Relaxed structures from a DFT study of the step BH3(g) → BH2* + H* (at the two atoms of one dimer (bare Ge and bare Ge)) on clean Si(001)-2×1

They can include metastable forms, forms that only their symmetry keeps from distorting, and reference structures, such as a clean host or a free molecule. Many lattices were held, and may come from another functional. Learned potentials proposed many of the starting structures, and made any amorphous part.

A slab (1 B, 2 Ge, 35 H and 110 Si atoms), relaxed in r2SCAN+rVV10 with the first 64 atoms held:
148
Lattice="15.3748 0 0 0 15.3748 0 0 0 21" pbc="T T F"
H 1.922 0.789 4.75
H 5.766 0.789 4.75
H 9.609 0.789 4.75
H 13.453 0.789 4.75
H 1.922 3.055 4.75
H 5.766 3.055 4.75
H 9.609 3.055 4.75
H 13.453 3.055 4.75
H 1.922 4.633 4.75
H 5.766 4.633 4.75
H 9.609 4.633 4.75
H 13.453 4.633 4.75
H 1.922 6.899 4.75
H 5.766 6.899 4.75
H 9.609 6.899 4.75
H 13.453 6.899 4.75
H 1.922 8.476 4.75
H 5.766 8.476 4.75
H 9.609 8.476 4.75
H 13.453 8.476 4.75
H 1.922 10.742 4.75
H 5.766 10.742 4.75
H 9.609 10.742 4.75
H 13.453 10.742 4.75
H 1.922 12.32 4.75
H 5.766 12.32 4.75
H 9.609 12.32 4.75
H 13.453 12.32 4.75
H 1.922 14.586 4.75
H 5.766 14.586 4.75
H 9.609 14.586 4.75
H 13.453 14.586 4.75
Si 1.922 1.922 5.718
Si 5.766 1.922 5.718
Si 9.609 1.922 5.718
Si 13.453 1.922 5.718
Si 1.922 5.766 5.718
Si 5.766 5.766 5.718
Si 9.609 5.766 5.718
Si 13.453 5.766 5.718
Si 1.922 9.609 5.718
Si 5.766 9.609 5.718
Si 9.609 9.609 5.718
Si 13.453 9.609 5.718
Si 1.922 13.453 5.718
Si 5.766 13.453 5.718
Si 9.609 13.453 5.718
Si 13.453 13.453 5.718
Si 0 1.922 7.077
Si 3.844 1.922 7.077
Si 7.687 1.922 7.077
Si 11.531 1.922 7.077
Si 0 5.766 7.077
Si 3.844 5.766 7.077
Si 7.687 5.766 7.077
Si 11.531 5.766 7.077
Si 0 9.609 7.077
Si 3.844 9.609 7.077
Si 7.687 9.609 7.077
Si 11.531 9.609 7.077
Si 0 13.453 7.077
Si 3.844 13.453 7.077
Si 7.687 13.453 7.077
Si 11.531 13.453 7.077
Si 3.907 0 8.429
Si 7.673 0 8.433
Si 11.597 0 8.428
Si 15.359 0 8.436
Si 3.859 3.841 8.428
Si 7.635 3.847 8.44
Si 11.538 3.844 8.439
Si 15.316 3.84 8.424
Si 3.908 7.687 8.43
Si 7.663 7.687 8.43
Si 11.587 7.687 8.428
Si 15.362 7.687 8.432
Si 3.859 11.534 8.428
Si 7.635 11.528 8.44
Si 11.539 11.53 8.439
Si 15.316 11.535 8.424
Si 1.954 0 9.688
Si 9.644 -0.001 9.683
Si 1.892 3.842 9.684
Si 9.584 3.863 9.726
Si 1.954 7.688 9.688
Si 9.631 7.687 9.683
Si 1.892 11.533 9.684
Si 9.584 11.511 9.726
Si 5.792 0 9.885
Si 13.48 0 9.891
Si 5.733 3.837 9.878
Si 13.43 3.828 9.871
Si 5.789 7.687 9.892
Si 13.476 7.688 9.876
Si 5.734 11.538 9.878
Si 13.43 11.547 9.871
Si 1.92 1.923 11.013
Si 9.612 1.916 11.021
Si 1.923 5.763 11.009
Si 9.562 5.804 11.044
Si 1.923 9.612 11.01
Si 9.562 9.569 11.045
Si 1.92 13.453 11.012
Si 9.613 13.458 11.021
Si 5.761 1.919 11.291
Si 13.45 1.92 11.301
Si 5.762 5.747 11.282
Si 13.477 5.751 11.26
Si 5.763 9.627 11.282
Si 13.477 9.624 11.26
Si 5.761 13.456 11.291
Si 13.45 13.455 11.302
Si 3.736 1.816 12.547
Si 0.106 2.028 12.548
Si 7.787 2.009 12.546
Si 0.108 5.65 12.541
Si 7.77 5.706 12.549
Si 11.455 5.768 12.499
Si 3.74 5.867 12.538
Si 3.741 9.509 12.538
Si 11.455 9.609 12.5
Si 0.108 9.724 12.542
Si 7.771 9.667 12.55
Si 0.107 13.346 12.547
Si 7.788 13.364 12.546
Si 3.736 13.56 12.546
Si 11.425 1.794 12.563
Si 11.424 13.582 12.563
Si 0.99 0 13.282
Si 8.684 -0.001 13.292
Si 2.851 3.844 13.28
Si 10.497 3.794 13.286
Si 0.981 7.687 13.267
Si 2.852 11.531 13.28
Si 10.495 11.583 13.287
Ge 10.964 7.689 13.833
Ge 7.94 7.686 13.874
Si 3.214 0.001 14.001
Si 10.91 0.001 14.037
Si 0.625 3.842 14.008
Si 8.283 3.85 13.951
Si 3.206 7.688 13.982
Si 0.626 11.533 14.008
Si 8.281 11.523 13.953
H 6.802 7.687 14.927
B 9.637 7.681 15.302
H 9.511 6.63 15.863
H 9.505 8.724 15.875

A slab (1 B, 2 Ge, 35 H and 110 Si atoms), relaxed in rev-vdW-DF2 with the first 64 atoms held:
148
Lattice="15.3748 0 0 0 15.3748 0 0 0 21" pbc="T T F"
H 1.922 0.789 4.75
H 5.766 0.789 4.75
H 9.609 0.789 4.75
H 13.453 0.789 4.75
H 1.922 3.055 4.75
H 5.766 3.055 4.75
H 9.609 3.055 4.75
H 13.453 3.055 4.75
H 1.922 4.633 4.75
H 5.766 4.633 4.75
H 9.609 4.633 4.75
H 13.453 4.633 4.75
H 1.922 6.899 4.75
H 5.766 6.899 4.75
H 9.609 6.899 4.75
H 13.453 6.899 4.75
H 1.922 8.476 4.75
H 5.766 8.476 4.75
H 9.609 8.476 4.75
H 13.453 8.476 4.75
H 1.922 10.742 4.75
H 5.766 10.742 4.75
H 9.609 10.742 4.75
H 13.453 10.742 4.75
H 1.922 12.32 4.75
H 5.766 12.32 4.75
H 9.609 12.32 4.75
H 13.453 12.32 4.75
H 1.922 14.586 4.75
H 5.766 14.586 4.75
H 9.609 14.586 4.75
H 13.453 14.586 4.75
Si 1.922 1.922 5.718
Si 5.766 1.922 5.718
Si 9.609 1.922 5.718
Si 13.453 1.922 5.718
Si 1.922 5.766 5.718
Si 5.766 5.766 5.718
Si 9.609 5.766 5.718
Si 13.453 5.766 5.718
Si 1.922 9.609 5.718
Si 5.766 9.609 5.718
Si 9.609 9.609 5.718
Si 13.453 9.609 5.718
Si 1.922 13.453 5.718
Si 5.766 13.453 5.718
Si 9.609 13.453 5.718
Si 13.453 13.453 5.718
Si 0 1.922 7.077
Si 3.844 1.922 7.077
Si 7.687 1.922 7.077
Si 11.531 1.922 7.077
Si 0 5.766 7.077
Si 3.844 5.766 7.077
Si 7.687 5.766 7.077
Si 11.531 5.766 7.077
Si 0 9.609 7.077
Si 3.844 9.609 7.077
Si 7.687 9.609 7.077
Si 11.531 9.609 7.077
Si 0 13.453 7.077
Si 3.844 13.453 7.077
Si 7.687 13.453 7.077
Si 11.531 13.453 7.077
Si 3.907 0 8.442
Si 7.673 0 8.444
Si 11.598 0 8.441
Si 15.359 0 8.447
Si 3.858 3.841 8.439
Si 15.317 3.84 8.437
Si 3.909 7.687 8.443
Si 7.663 7.687 8.442
Si 11.588 7.687 8.44
Si 15.363 7.687 8.444
Si 3.859 11.534 8.439
Si 15.317 11.535 8.437
Si 7.637 3.847 8.454
Si 11.537 3.845 8.451
Si 7.637 11.528 8.454
Si 11.538 11.53 8.451
Si 1.953 0 9.713
Si 9.643 0 9.707
Si 1.893 3.842 9.71
Si 1.954 7.688 9.714
Si 9.631 7.687 9.706
Si 1.894 11.533 9.71
Si 9.586 3.864 9.755
Si 9.586 11.51 9.754
Si 5.794 0 9.904
Si 13.482 0 9.911
Si 5.733 3.837 9.896
Si 13.429 3.827 9.889
Si 5.791 7.688 9.913
Si 13.478 7.688 9.895
Si 5.733 11.537 9.896
Si 13.429 11.548 9.889
Si 1.921 1.923 11.049
Si 1.924 5.763 11.047
Si 1.924 9.612 11.048
Si 1.921 13.452 11.048
Si 9.612 1.914 11.058
Si 9.562 5.807 11.083
Si 9.562 9.567 11.084
Si 9.612 13.459 11.057
Si 5.761 1.919 11.317
Si 13.449 1.921 11.327
Si 5.763 5.747 11.31
Si 13.48 5.75 11.286
Si 5.764 9.628 11.31
Si 13.48 9.626 11.285
Si 5.761 13.456 11.317
Si 13.45 13.455 11.328
Si 11.462 5.769 12.544
Si 11.462 9.611 12.544
Si 3.742 1.807 12.591
Si 11.43 1.783 12.607
Si 0.1 2.038 12.591
Si 7.781 2.017 12.59
Si 0.104 5.641 12.587
Si 7.767 5.696 12.595
Si 3.747 5.877 12.582
Si 3.748 9.499 12.583
Si 0.103 9.733 12.587
Si 7.767 9.677 12.595
Si 0.101 13.336 12.591
Si 7.782 13.356 12.59
Si 3.741 13.569 12.59
Si 11.429 13.595 12.607
Si 0.991 0 13.325
Si 8.685 -0.001 13.341
Si 2.851 3.845 13.326
Si 10.489 3.788 13.331
Si 0.983 7.687 13.312
Si 2.852 11.531 13.326
Si 10.487 11.591 13.331
Ge 7.924 7.687 13.928
Ge 10.983 7.69 13.907
Si 8.26 3.849 14.043
Si 8.259 11.525 14.044
Si 3.231 0.001 14.09
Si 10.929 0.002 14.127
Si 0.608 3.841 14.097
Si 3.225 7.688 14.074
Si 0.609 11.533 14.097
H 6.759 7.687 14.975
B 9.623 7.684 15.365
H 9.507 6.628 15.935
H 9.501 8.734 15.943

A slab (1 B, 2 Ge, 35 H and 110 Si atoms), relaxed in PBEsol with the first 64 atoms held:
148
Lattice="15.3748 0 0 0 15.3748 0 0 0 21" pbc="T T F"
H 1.922 0.789 4.75
H 5.766 0.789 4.75
H 9.609 0.789 4.75
H 13.453 0.789 4.75
H 1.922 3.055 4.75
H 5.766 3.055 4.75
H 9.609 3.055 4.75
H 13.453 3.055 4.75
H 1.922 4.633 4.75
H 5.766 4.633 4.75
H 9.609 4.633 4.75
H 13.453 4.633 4.75
H 1.922 6.899 4.75
H 5.766 6.899 4.75
H 9.609 6.899 4.75
H 13.453 6.899 4.75
H 1.922 8.476 4.75
H 5.766 8.476 4.75
H 9.609 8.476 4.75
H 13.453 8.476 4.75
H 1.922 10.742 4.75
H 5.766 10.742 4.75
H 9.609 10.742 4.75
H 13.453 10.742 4.75
H 1.922 12.32 4.75
H 5.766 12.32 4.75
H 9.609 12.32 4.75
H 13.453 12.32 4.75
H 1.922 14.586 4.75
H 5.766 14.586 4.75
H 9.609 14.586 4.75
H 13.453 14.586 4.75
Si 1.922 1.922 5.718
Si 5.766 1.922 5.718
Si 9.609 1.922 5.718
Si 13.453 1.922 5.718
Si 1.922 5.766 5.718
Si 5.766 5.766 5.718
Si 9.609 5.766 5.718
Si 13.453 5.766 5.718
Si 1.922 9.609 5.718
Si 5.766 9.609 5.718
Si 9.609 9.609 5.718
Si 13.453 9.609 5.718
Si 1.922 13.453 5.718
Si 5.766 13.453 5.718
Si 9.609 13.453 5.718
Si 13.453 13.453 5.718
Si 0 1.922 7.077
Si 3.844 1.922 7.077
Si 7.687 1.922 7.077
Si 11.531 1.922 7.077
Si 0 5.766 7.077
Si 3.844 5.766 7.077
Si 7.687 5.766 7.077
Si 11.531 5.766 7.077
Si 0 9.609 7.077
Si 3.844 9.609 7.077
Si 7.687 9.609 7.077
Si 11.531 9.609 7.077
Si 0 13.453 7.077
Si 3.844 13.453 7.077
Si 7.687 13.453 7.077
Si 11.531 13.453 7.077
Si 3.914 0 8.43
Si 7.675 0 8.431
Si 11.605 0 8.429
Si 15.361 0 8.435
Si 3.857 3.841 8.427
Si 7.633 3.847 8.443
Si 11.535 3.845 8.44
Si 15.311 3.84 8.424
Si 3.916 7.687 8.431
Si 7.665 7.687 8.428
Si 11.594 7.687 8.428
Si 15.365 7.687 8.431
Si 3.857 11.534 8.426
Si 7.633 11.528 8.443
Si 11.535 11.53 8.44
Si 15.312 11.535 8.424
Si 1.958 0 9.688
Si 9.648 0 9.682
Si 1.89 3.842 9.685
Si 9.582 3.867 9.736
Si 1.958 7.688 9.688
Si 9.635 7.687 9.68
Si 1.89 11.533 9.685
Si 9.582 11.507 9.735
Si 5.799 0 9.885
Si 13.487 0.001 9.891
Si 5.729 3.836 9.875
Si 13.426 3.826 9.87
Si 5.795 7.688 9.892
Si 13.484 7.688 9.874
Si 5.729 11.539 9.875
Si 13.426 11.55 9.869
Si 1.92 1.922 11.017
Si 9.612 1.914 11.026
Si 1.924 5.763 11.013
Si 1.924 9.612 11.015
Si 1.921 13.452 11.015
Si 9.612 13.46 11.025
Si 9.562 5.812 11.057
Si 9.561 9.562 11.057
Si 5.76 1.919 11.286
Si 13.449 1.92 11.297
Si 5.763 5.746 11.276
Si 13.488 5.751 11.252
Si 5.763 9.629 11.275
Si 13.487 9.626 11.251
Si 5.76 13.456 11.286
Si 13.449 13.456 11.299
Si 3.74 1.798 12.546
Si 0.101 2.046 12.547
Si 7.782 2.025 12.546
Si 0.11 5.633 12.544
Si 11.473 5.771 12.497
Si 3.746 5.885 12.535
Si 3.747 9.491 12.535
Si 11.472 9.609 12.496
Si 0.108 9.741 12.545
Si 0.103 13.329 12.545
Si 7.782 13.347 12.545
Si 3.739 13.578 12.545
Si 11.428 1.772 12.564
Si 7.761 5.704 12.554
Si 7.761 9.67 12.554
Si 11.428 13.606 12.564
Si 1.001 0 13.231
Si 8.693 -0.001 13.25
Si 2.842 3.845 13.231
Si 10.478 3.786 13.227
Si 0.998 7.688 13.222
Si 2.843 11.532 13.231
Si 10.476 11.593 13.228
Ge 10.936 7.69 13.814
Ge 7.885 7.687 13.886
Si 3.209 0.001 14.027
Si 0.632 3.84 14.033
Si 8.281 3.856 13.971
Si 3.212 7.688 14.008
Si 0.633 11.536 14.032
Si 8.279 11.518 13.973
Si 10.904 0.002 14.069
H 6.688 7.687 14.885
B 9.574 7.688 15.249
H 9.48 6.632 15.832
H 9.477 8.745 15.831
